Relaxed structures from a DFT study of interstitial K at the 90° Shockley partial in Si (Fd-3m)

They can include metastable forms and reference structures, such as a clean host or a free molecule. Learned potentials proposed many of the starting structures, and made any amorphous part.

The defect in the dipole's cell (KSi576, charge -1), relaxed in r2SCAN:
577
Lattice="18.8602 -18.9094 0.0129 21.0645 18.9094 -0.0214 0 0 15.3992" pbc="T T T"
Si 19.644 -16.151 0.017
Si 21.831 -15.348 0.019
Si 21.741 -12.991 0.013
Si 17.297 -12.201 0.012
Si 23.925 -12.162 0.013
Si 10.559 -9.842 0.007
Si 17.263 -9.837 0.011
Si 23.9 -9.82 0.01
Si 19.486 -9.056 0.011
Si 19.515 -6.698 0.013
Si 26.128 -6.697 0.006
Si 8.258 -5.882 0.007
Si 15.072 -5.89 0.005
Si 21.739 -5.912 0.013
Si 28.341 -5.929 0.032
Si 21.841 -3.558 0.017
Si 28.381 -3.585 0.04
Si 15.168 -3.526 0.005
Si 3.68 -2.759 0.019
Si 17.44 -2.756 0.008
Si 24.065 -2.764 0.012
Si 17.741 -0.408 0.019
Si 1.096 0.397 0.037
Si 19.981 0.394 0.007
Si 20.261 2.743 0.01
Si 7.341 2.79 0.001
Si 13.743 2.893 0.017
Si 22.513 3.533 0.011
Si 15.952 3.603 0.007
Si 36.234 3.553 -0.009
Si 16.015 5.937 0.008
Si 22.622 5.893 0.006
Si 18.226 6.707 0.006
Si 24.865 6.675 0.006
Si 24.893 9.043 0.002
Si 11.641 9.068 -0.002
Si 18.247 9.053 0.007
Si 13.845 9.836 0.029
Si 20.456 9.844 0
Si 27.126 9.833 0.009
Si 20.421 12.2 -0.003
Si 27.101 12.207 0
Si 16.015 12.937 -0.011
Si 22.63 12.991 -0.004
Si 22.537 15.35 -0.008
Si 18.098 16.13 -0.013
Si 30.594 -2.837 0.125
Si 3.357 -0.399 0.085
Si 7.631 0.427 0.071
Si 13.815 12.173 0.066
Si 13.346 0.611 0.265
Si 31.163 -0.573 0.446
Si 29.393 0.788 0.964
Si 11.134 0.616 1.256
Si 33.361 -0.615 1.618
Si 11.718 -3.423 1.806
Si 10.578 2.867 1.76
Si 16.322 -16.148 1.934
Si 18.524 -15.347 1.941
Si 18.422 -12.991 1.936
Si 25.027 -12.959 1.923
Si 13.908 -12.236 1.927
Si 20.63 -12.201 1.936
Si 13.9 -9.848 1.924
Si 20.596 -9.846 1.933
Si 27.188 -9.816 1.91
Si 16.137 -9.056 1.937
Si 29.404 -9.082 1.934
Si 9.431 -9.038 1.937
Si 22.803 -9.048 1.936
Si 16.168 -6.682 1.941
Si 22.831 -6.7 1.936
Si 9.434 -6.635 1.927
Si 18.413 -5.907 1.939
Si 25.045 -5.916 1.932
Si 11.686 -5.822 1.867
Si 25.136 -3.567 1.933
Si 4.833 -3.536 1.948
Si 18.515 -3.544 1.944
Si 33.734 -2.901 1.922
Si 20.763 -2.755 1.936
Si 14.055 -2.701 1.909
Si 27.655 -0.471 1.949
Si 21.05 -0.402 1.931
Si 23.323 0.37 1.884
Si 37.707 0.4 1.913
Si 23.626 2.722 1.922
Si 4.078 2.759 1.933
Si 16.966 2.754 1.938
Si 30.369 2.804 1.851
Si 32.747 3.429 1.886
Si 19.193 3.542 1.936
Si 25.918 3.487 1.905
Si 6.229 3.608 1.905
Si 12.711 3.73 1.921
Si 32.738 5.834 1.9
Si 19.298 5.897 1.93
Si 25.996 5.863 1.917
Si 12.734 6.036 1.931
Si 28.257 6.634 1.935
Si 14.95 6.735 1.932
Si 21.524 6.691 1.928
Si 8.344 6.77 1.863
Si 28.266 9.03 1.933
Si 14.953 9.061 1.941
Si 21.556 9.051 1.927
Si 17.151 9.846 1.93
Si 23.781 9.842 1.925
Si 17.112 12.19 1.929
Si 23.754 12.207 1.923
Si 19.306 12.984 1.922
Si 25.977 13.008 1.925
Si 19.208 15.335 1.911
Si 21.394 16.139 1.914
Si 21.081 18.498 1.926
Si 29.392 -6.758 1.952
Si 31.578 -5.968 2.026
Si 27.358 -2.81 1.98
Si 7.057 -2.707 1.956
Si 14.528 -0.374 2.01
Si 4.487 0.414 2.002
Si 16.745 0.4 1.964
Si 31.536 -3.626 2.098
Si 6.798 -0.34 2.107
Si 11.234 -0.342 3.463
K 31.041 0.395 3.503
Si 34.268 0.318 3.691
Si 9.468 3.684 3.695
Si 26.089 -9.07 3.843
Si 12.776 -9.031 3.843
Si 12.791 -6.632 3.823
Si 10.658 -2.648 3.753
Si 24.344 -0.416 3.834
Si 36.578 -0.43 3.791
Si 1.106 0.402 3.843
Si 26.587 0.36 3.833
Si 33.973 2.701 3.807
Si 13.684 2.782 3.827
Si 22.526 3.53 3.843
Si 36.204 3.526 3.827
Si 22.633 5.895 3.846
Si 9.45 6.007 3.764
Si 31.615 6.635 3.84
Si 24.881 6.677 3.84
Si 24.911 9.054 3.844
Si 27.15 9.86 3.849
Si 20.41 12.19 3.847
Si 27.145 12.252 3.844
Si 22.618 12.981 3.845
Si 22.516 15.338 3.839
Si 18.102 16.132 3.836
Si 19.647 -16.149 3.866
Si 21.833 -15.344 3.868
Si 15.06 -13.013 3.851
Si 21.734 -12.995 3.861
Si 17.285 -12.218 3.858
Si 23.927 -12.197 3.858
Si 10.548 -9.87 3.856
Si 17.26 -9.852 3.857
Si 23.889 -9.854 3.857
Si 19.485 -9.065 3.858
Si 19.519 -6.704 3.858
Si 26.091 -6.742 3.859
Si 28.303 -6.023 3.881
Si 15.052 -5.871 3.864
Si 21.742 -5.91 3.859
Si 8.321 -5.805 3.862
Si 28.306 -3.714 3.917
Si 21.845 -3.553 3.854
Si 34.805 -3.61 3.879
Si 15.124 -3.494 3.871
Si 8.31 -3.39 3.853
Si 3.653 -2.769 3.862
Si 24.072 -2.769 3.854
Si 17.416 -2.746 3.869
Si 3.337 -0.408 3.867
Si 17.716 -0.396 3.926
Si 13.43 0.425 3.901
Si 19.986 0.391 3.879
Si 20.272 2.742 3.856
Si 26.999 2.695 3.867
Si 7.296 2.891 3.856
Si 29.339 3.394 3.921
Si 15.901 3.553 3.857
Si 29.371 5.804 3.885
Si 15.992 5.905 3.858
Si 18.208 6.685 3.852
Si 11.642 6.773 3.851
Si 18.235 9.036 3.851
Si 11.635 9.092 3.861
Si 13.854 9.815 3.867
Si 20.444 9.833 3.851
Si 13.833 12.135 3.897
Si 16.011 12.955 3.863
Si 30.436 -2.841 4.094
Si 7.71 0.602 4.122
Si 9.91 0.608 5.124
Si 10.446 2.852 5.627
Si 11.708 -3.436 5.738
Si 27.566 -0.624 5.705
Si 37.705 0.391 5.707
Si 8.356 6.744 5.715
Si 21.11 18.505 5.74
Si 16.295 -16.161 5.781
Si 18.503 -15.362 5.787
Si 18.409 -13.004 5.787
Si 25.023 -12.949 5.796
Si 13.939 -12.21 5.779
Si 20.617 -12.217 5.787
Si 20.58 -9.863 5.786
Si 13.913 -9.833 5.767
Si 27.191 -9.835 5.762
Si 9.429 -9.051 5.784
Si 16.148 -9.051 5.78
Si 22.785 -9.076 5.783
Si 29.396 -9.074 5.799
Si 29.395 -6.756 5.819
Si 16.178 -6.684 5.778
Si 22.798 -6.734 5.788
Si 9.432 -6.649 5.783
Si 25.004 -5.975 5.787
Si 18.422 -5.91 5.782
Si 11.679 -5.833 5.761
Si 4.817 -3.553 5.776
Si 18.529 -3.55 5.781
Si 25.032 -3.649 5.794
Si 27.219 -2.925 5.826
Si 20.778 -2.758 5.783
Si 33.679 -2.825 5.79
Si 7.026 -2.711 5.768
Si 14.014 -2.697 5.819
Si 29.804 -1.224 5.759
Si 33.391 -0.461 5.752
Si 21.066 -0.408 5.789
Si 4.325 0.407 5.815
Si 16.584 0.405 5.848
Si 23.31 0.39 5.769
Si 16.953 2.747 5.785
Si 23.604 2.741 5.777
Si 4.081 2.77 5.779
Si 19.189 3.534 5.777
Si 25.88 3.516 5.776
Si 32.854 3.503 5.779
Si 6.236 3.627 5.799
Si 12.658 3.585 5.753
Si 12.702 5.93 5.762
Si 19.296 5.893 5.776
Si 25.975 5.883 5.775
Si 32.782 5.878 5.765
Si 14.914 6.699 5.782
Si 21.526 6.681 5.771
Si 28.234 6.65 5.785
Si 14.931 9.039 5.797
Si 21.555 9.043 5.772
Si 28.259 9.04 5.775
Si 17.141 9.814 5.776
Si 23.781 9.829 5.769
Si 17.113 12.156 5.774
Si 23.749 12.194 5.766
Si 19.301 12.98 5.77
Si 25.97 12.992 5.766
Si 19.211 15.337 5.766
Si 21.399 16.141 5.764
Si 31.618 -6.063 5.858
Si 31.571 -3.759 5.9
Si 6.531 -0.376 5.879
Si 14.262 -0.335 5.948
Si 30.622 2.68 5.903
Si 31.263 0.426 6.465
Si 9.814 -0.374 7.308
Si 10.406 -2.682 7.595
Si 26.658 0.33 7.649
Si 34.531 0.356 7.613
Si 9.464 3.675 7.587
Si 9.442 5.996 7.642
Si 19.643 -16.153 7.712
Si 21.829 -15.352 7.715
Si 15.069 -13.002 7.71
Si 21.737 -12.997 7.712
Si 17.29 -12.207 7.714
Si 23.921 -12.17 7.712
Si 10.547 -9.87 7.711
Si 17.259 -9.842 7.711
Si 23.893 -9.831 7.711
Si 12.782 -9.055 7.694
Si 19.483 -9.059 7.712
Si 26.098 -9.053 7.689
Si 12.812 -6.669 7.673
Si 19.511 -6.699 7.714
Si 26.116 -6.72 7.707
Si 28.329 -5.965 7.746
Si 8.257 -5.884 7.705
Si 15.067 -5.898 7.704
Si 21.736 -5.912 7.714
Si 21.831 -3.553 7.721
Si 34.798 -3.639 7.693
Si 8.183 -3.511 7.695
Si 15.165 -3.532 7.704
Si 3.678 -2.756 7.713
Si 17.439 -2.759 7.706
Si 24.058 -2.769 7.72
Si 30.53 -2.73 7.737
Si 17.739 -0.409 7.713
Si 24.377 -0.419 7.687
Si 36.742 -0.42 7.664
Si 1.1 0.396 7.719
Si 19.981 0.392 7.697
Si 20.261 2.742 7.705
Si 26.994 2.685 7.684
Si 34.011 2.691 7.707
Si 7.34 2.788 7.7
Si 13.741 2.894 7.715
Si 29.302 3.432 7.747
Si 22.513 3.534 7.704
Si 36.221 3.541 7.699
Si 15.95 3.604 7.705
Si 29.354 5.828 7.71
Si 16.014 5.939 7.707
Si 22.619 5.894 7.702
Si 31.606 6.635 7.692
Si 11.646 6.738 7.685
Si 18.226 6.706 7.701
Si 24.865 6.671 7.704
Si 24.892 9.04 7.7
Si 11.642 9.059 7.697
Si 18.246 9.052 7.702
Si 13.851 9.811 7.737
Si 20.455 9.844 7.696
Si 27.128 9.823 7.703
Si 20.42 12.199 7.694
Si 27.101 12.201 7.694
Si 16.016 12.935 7.693
Si 22.629 12.991 7.691
Si 22.536 15.349 7.688
Si 18.099 16.123 7.689
Si 28.371 -3.635 7.751
Si 3.359 -0.397 7.773
Si 7.63 0.426 7.769
Si 13.829 12.137 7.781
Si 13.344 0.612 7.962
Si 31.266 -0.575 8.586
Si 11.133 0.616 8.954
Si 33.453 -0.599 9.449
Si 11.718 -3.424 9.504
Si 10.577 2.866 9.46
Si 16.334 -16.148 9.632
Si 18.531 -15.345 9.638
Si 18.427 -12.989 9.634
Si 25.026 -12.963 9.623
Si 13.896 -12.257 9.633
Si 20.632 -12.2 9.635
Si 13.891 -9.864 9.626
Si 20.597 -9.844 9.633
Si 27.187 -9.823 9.61
Si 16.13 -9.065 9.638
Si 29.407 -9.1 9.636
Si 9.428 -9.04 9.636
Si 22.804 -9.047 9.636
Si 16.162 -6.689 9.641
Si 22.831 -6.697 9.637
Si 9.433 -6.636 9.625
Si 18.408 -5.912 9.64
Si 25.046 -5.917 9.631
Si 11.684 -5.823 9.566
Si 25.133 -3.566 9.639
Si 4.831 -3.532 9.641
Si 18.507 -3.548 9.646
Si 33.727 -2.919 9.638
Si 20.755 -2.758 9.643
Si 14.054 -2.702 9.607
Si 27.597 -0.451 9.629
Si 21.018 -0.404 9.635
Si 23.279 0.386 9.606
Si 37.752 0.404 9.598
Si 23.609 2.735 9.628
Si 4.077 2.758 9.631
Si 16.963 2.755 9.634
Si 32.726 3.374 9.622
Si 19.19 3.542 9.631
Si 25.903 3.491 9.632
Si 6.228 3.605 9.604
Si 12.711 3.728 9.621
Si 32.721 5.794 9.615
Si 19.296 5.897 9.627
Si 25.983 5.868 9.626
Si 12.735 6.034 9.632
Si 28.246 6.634 9.649
Si 14.953 6.729 9.638
Si 21.521 6.692 9.626
Si 8.343 6.765 9.563
Si 28.263 9.033 9.63
Si 21.553 9.052 9.624
Si 17.154 9.84 9.629
Si 23.778 9.844 9.621
Si 17.119 12.182 9.626
Si 23.752 12.209 9.62
Si 19.311 12.981 9.622
Si 25.974 13.014 9.615
Si 19.213 15.331 9.612
Si 21.399 16.138 9.611
Si 21.11 18.499 9.614
Si 29.404 -6.783 9.65
Si 31.585 -5.981 9.718
Si 31.518 -3.648 9.725
Si 27.353 -2.812 9.672
Si 7.056 -2.706 9.653
Si 14.526 -0.373 9.707
Si 4.484 0.413 9.698
Si 16.743 0.4 9.659
Si 30.366 2.65 9.726
Si 14.956 9.053 9.652
Si 6.795 -0.34 9.805
Si 29.781 0.357 10.077
Si 11.234 -0.341 11.162
Si 34.399 0.365 11.384
Si 9.468 3.683 11.395
Si 26.09 -9.07 11.542
Si 12.775 -9.029 11.542
Si 12.79 -6.63 11.522
Si 10.657 -2.647 11.452
Si 24.296 -0.41 11.548
Si 36.657 -0.415 11.484
Si 1.114 0.403 11.544
Si 26.523 0.354 11.532
Si 34.007 2.714 11.516
Si 13.685 2.782 11.528
Si 22.511 3.537 11.55
Si 36.225 3.541 11.525
Si 22.625 5.901 11.548
Si 9.451 6.007 11.465
Si 31.608 6.641 11.544
Si 24.871 6.686 11.545
Si 24.906 9.063 11.543
Si 27.139 9.883 11.536
Si 20.413 12.189 11.548
Si 27.139 12.268 11.535
Si 22.619 12.982 11.545
Si 22.518 15.338 11.539
Si 18.109 16.134 11.534
Si 19.653 -16.148 11.564
Si 21.837 -15.343 11.567
Si 15.075 -13.004 11.551
Si 21.737 -12.993 11.561
Si 17.296 -12.209 11.557
Si 23.928 -12.196 11.557
Si 10.547 -9.866 11.556
Si 23.891 -9.853 11.557
Si 17.265 -9.846 11.557
Si 19.489 -9.06 11.558
Si 19.52 -6.702 11.558
Si 26.092 -6.743 11.557
Si 28.306 -6.036 11.566
Si 15.051 -5.87 11.563
Si 21.743 -5.908 11.56
Si 8.32 -5.799 11.558
Si 28.325 -3.729 11.587
Si 21.843 -3.553 11.56
Si 34.818 -3.632 11.57
Si 15.121 -3.494 11.571
Si 8.309 -3.386 11.551
Si 3.654 -2.768 11.561
Si 24.07 -2.764 11.559
Si 17.412 -2.746 11.571
Si 3.342 -0.407 11.568
Si 17.704 -0.395 11.626
Si 13.431 0.425 11.601
Si 19.967 0.394 11.584
Si 20.261 2.745 11.556
Si 26.979 2.693 11.589
Si 7.295 2.891 11.556
Si 15.902 3.55 11.559
Si 29.353 5.839 11.606
Si 15.994 5.901 11.563
Si 18.209 6.683 11.553
Si 11.644 6.77 11.555
Si 18.237 9.033 11.551
Si 11.64 9.087 11.565
Si 13.856 9.819 11.576
Si 20.446 9.832 11.552
Si 13.835 12.143 11.597
Si 16.022 12.94 11.562
Si 30.465 -2.87 11.707
Si 29.316 3.442 11.667
Si 7.705 0.601 11.823
Si 29.895 -0.627 12.24
Si 9.908 0.607 12.824
Si 27.704 -0.598 13.304
Si 33.501 -0.436 13.343
Si 10.445 2.851 13.328
Si 11.708 -3.432 13.437
Si 37.738 0.399 13.416
Si 8.358 6.749 13.415
Si 16.312 -16.153 13.477
Si 18.517 -15.355 13.487
Si 18.419 -12.996 13.486
Si 25.025 -12.945 13.496
Si 13.949 -12.198 13.474
Si 20.626 -12.207 13.487
Si 20.589 -9.853 13.486
Si 13.919 -9.823 13.465
Si 27.195 -9.828 13.462
Si 22.797 -9.061 13.481
Si 29.401 -9.063 13.498
Si 9.427 -9.037 13.48
Si 16.153 -9.044 13.479
Si 16.18 -6.678 13.477
Si 22.816 -6.715 13.486
Si 29.398 -6.742 13.51
Si 9.433 -6.639 13.48
Si 31.605 -6.001 13.536
Si 18.424 -5.906 13.482
Si 25.026 -5.942 13.481
Si 11.68 -5.827 13.46
Si 4.817 -3.551 13.478
Si 25.082 -3.607 13.492
Si 18.528 -3.548 13.482
Si 27.29 -2.886 13.489
Si 20.776 -2.755 13.487
Si 33.708 -2.805 13.466
Si 7.026 -2.709 13.469
Si 14.014 -2.694 13.519
Si 21.049 -0.403 13.492
Si 4.321 0.407 13.522
Si 23.282 0.392 13.485
Si 16.953 2.745 13.487
Si 23.588 2.741 13.478
Si 4.081 2.771 13.481
Si 19.187 3.536 13.481
Si 25.857 3.523 13.489
Si 32.863 3.526 13.461
Si 6.237 3.629 13.5
Si 12.658 3.583 13.455
Si 12.703 5.928 13.465
Si 19.295 5.895 13.479
Si 25.972 5.895 13.475
Si 32.793 5.898 13.461
Si 14.915 6.698 13.486
Si 21.524 6.683 13.477
Si 28.209 6.724 13.469
Si 14.932 9.039 13.501
Si 21.555 9.044 13.475
Si 28.244 9.089 13.463
Si 17.143 9.81 13.479
Si 23.78 9.833 13.472
Si 17.118 12.149 13.475
Si 23.749 12.198 13.467
Si 19.304 12.981 13.472
Si 25.969 12.995 13.467
Si 19.214 15.338 13.465
Si 21.403 16.141 13.467
Si 21.129 18.508 13.45
Si 31.574 -3.68 13.58
Si 6.528 -0.375 13.583
Si 14.262 -0.334 13.649
Si 16.583 0.404 13.553
Si 30.644 2.688 13.553
Si 31.343 0.388 13.716
Si 9.815 -0.373 15.009
Si 10.407 -2.681 15.296
Si 24.422 -0.432 15.348
Si 26.765 0.319 15.316
Si 34.528 0.381 15.27
Si 29.285 3.548 15.333
Si 9.465 3.677 15.287
Si 9.443 5.999 15.342
Si 15.077 -12.992 15.405
Si 12.792 -9.036 15.391
Si 26.107 -9.037 15.387
Si 12.818 -6.656 15.371
Si 34.799 -3.637 15.378
Si 8.184 -3.51 15.396
Si 36.733 -0.412 15.357
Si 27.032 2.69 15.362
Si 34.025 2.719 15.384
Si 29.36 5.926 15.355
Si 11.646 6.745 15.385
Si 31.62 6.679 15.378
